Relaxed structures from a DFT study of Al(CH3) adsorbed on Al/Ni-terminated NiAl(110) precovered with 12.8 Al per nm²

They can include metastable forms and reference structures, such as a clean host or a free molecule. Learned potentials proposed many of the starting structures, and made any amorphous part.

A slab (Al45CH3Ni32), relaxed in rev-vdW-DF2 with the first 32 atoms held:
81
Lattice="9.9787 0 0 -3.3262 9.408 0 0 0 25" pbc="T T F"
Ni 0 0 6
Al 2.495 0 6
Ni 4.989 0 6
Al 7.484 0 6
Al -0.832 2.352 6
Ni 1.663 2.352 6
Al 4.158 2.352 6
Ni 6.652 2.352 6
Ni -1.663 4.704 6
Al 0.832 4.704 6
Ni 3.326 4.704 6
Al 5.821 4.704 6
Al -2.495 7.056 6
Ni 0 7.056 6
Al 2.495 7.056 6
Ni 4.989 7.056 6
Al 0.832 1.176 8.037
Ni 3.326 1.176 8.037
Al 5.821 1.176 8.037
Ni 8.316 1.176 8.037
Ni 0 3.528 8.037
Al 2.495 3.528 8.037
Ni 4.989 3.528 8.037
Al 7.484 3.528 8.037
Al -0.832 5.88 8.037
Ni 1.663 5.88 8.037
Al 4.158 5.88 8.037
Ni 6.653 5.88 8.037
Ni -1.663 8.232 8.037
Al 0.832 8.232 8.037
Ni 3.326 8.232 8.037
Al 5.821 8.232 8.037
Al 9.139 2.334 10.047
Al 5.807 4.691 10.047
Ni 0.001 0.001 10.066
Al 7.491 0.009 10.061
Ni 1.662 2.351 10.084
Al 4.163 2.362 10.061
Ni 6.652 2.351 10.061
Ni -1.662 4.705 10.051
Al 0.848 4.723 10.064
Ni 3.327 4.705 10.066
Al 2.485 7.042 10.078
Al -2.483 7.078 10.064
Ni 0.001 7.057 10.064
Ni 4.988 7.055 10.084
Al -0.841 9.394 10.078
Ni 1.662 9.407 10.066
Ni 0.024 3.489 12.013
Ni 6.607 5.89 12.013
Al 0.853 1.149 12.124
Ni 3.345 1.189 12.074
Al 5.822 1.178 12.11
Ni 8.307 1.202 12.129
Al 2.509 3.535 12.116
Ni 5.016 3.529 12.127
Al 7.496 3.545 12.093
Al -0.857 5.845 12.085
Al 4.124 5.891 12.124
Al 0.841 8.246 12.098
Al 5.822 8.248 12.116
Ni 3.331 8.253 12.074
Ni 1.618 5.887 12.213
Ni -1.642 8.193 12.212
Al -0.731 2.395 14.102
Al 0.776 4.516 14.122
Al 5.828 4.811 14.1
Al 7.324 6.94 14.121
Al 2.612 0.137 14.191
Al 4.077 2.311 14.167
Al 2.584 7.212 14.191
Al 4.145 9.316 14.167
Al -0.032 7.011 14.553
Al 6.662 2.362 14.681
Al 3.288 4.76 14.803
Al -3.261 9.39 14.802
Al 8.304 4.688 15.49
C 8.301 4.682 17.467
H -1.125 3.813 17.856
H 7.273 4.641 17.858
H -1.2 5.594 17.858

A slab (Al45CH3Ni32), relaxed in rev-vdW-DF2 with the first 32 atoms held:
81
Lattice="9.9787 0 0 -3.3262 9.408 0 0 0 25" pbc="T T F"
Ni 0 0 6
Al 2.495 0 6
Ni 4.989 0 6
Al 7.484 0 6
Al -0.832 2.352 6
Ni 1.663 2.352 6
Al 4.158 2.352 6
Ni 6.652 2.352 6
Ni -1.663 4.704 6
Al 0.832 4.704 6
Ni 3.326 4.704 6
Al 5.821 4.704 6
Al -2.495 7.056 6
Ni 0 7.056 6
Al 2.495 7.056 6
Ni 4.989 7.056 6
Al 0.832 1.176 8.037
Ni 3.326 1.176 8.037
Al 5.821 1.176 8.037
Ni 8.316 1.176 8.037
Ni 0 3.528 8.037
Al 2.495 3.528 8.037
Ni 4.989 3.528 8.037
Al 7.484 3.528 8.037
Al -0.832 5.88 8.037
Ni 1.663 5.88 8.037
Al 4.158 5.88 8.037
Ni 6.653 5.88 8.037
Ni -1.663 8.232 8.037
Al 0.832 8.232 8.037
Ni 3.326 8.232 8.037
Al 5.821 8.232 8.037
Al -0.827 2.358 10.044
Al 4.171 2.357 10.037
Al 5.821 4.69 10.037
Al -2.494 7.07 10.039
Al -0.845 9.403 10.039
Al 4.153 9.402 10.043
Ni 9.963 0.011 10.051
Ni 6.668 2.341 10.051
Ni 1.666 2.375 10.073
Ni -1.642 4.715 10.073
Al 0.854 4.736 10.109
Ni 3.333 4.699 10.079
Al 2.472 7.024 10.109
Ni 4.968 7.046 10.073
Ni -0.007 7.061 10.08
Ni 1.66 9.385 10.073
Ni 3.327 1.178 12.002
Ni 8.316 1.176 12.022
Ni 5.007 3.515 12.034
Ni 6.651 5.879 12.002
Ni -1.679 8.243 12.04
Al 0.838 1.166 12.113
Al 5.815 1.185 12.113
Ni -0.026 3.491 12.075
Al 2.481 3.527 12.125
Al 7.474 3.53 12.113
Al -0.829 5.866 12.125
Al 4.154 5.894 12.125
Al 0.846 8.234 12.125
Al 5.832 8.229 12.113
Ni 3.353 8.269 12.075
Ni 1.663 5.88 12.437
Al 7.504 0.026 14.104
Al 2.597 0.101 14.095
Al 4.061 2.26 14.093
Al 9.13 2.324 14.103
Al 5.875 4.826 14.093
Al 7.423 6.926 14.095
Al 0.641 4.439 14.239
Al 2.681 7.324 14.238
Al 3.278 4.738 14.525
Al 0.041 7.027 14.523
Al 6.57 2.41 14.735
Al -3.239 9.346 14.732
Al 1.659 5.884 16.242
C 1.654 5.897 18.21
H 2.38 5.174 18.608
H 0.658 5.635 18.596
H 1.918 6.895 18.588
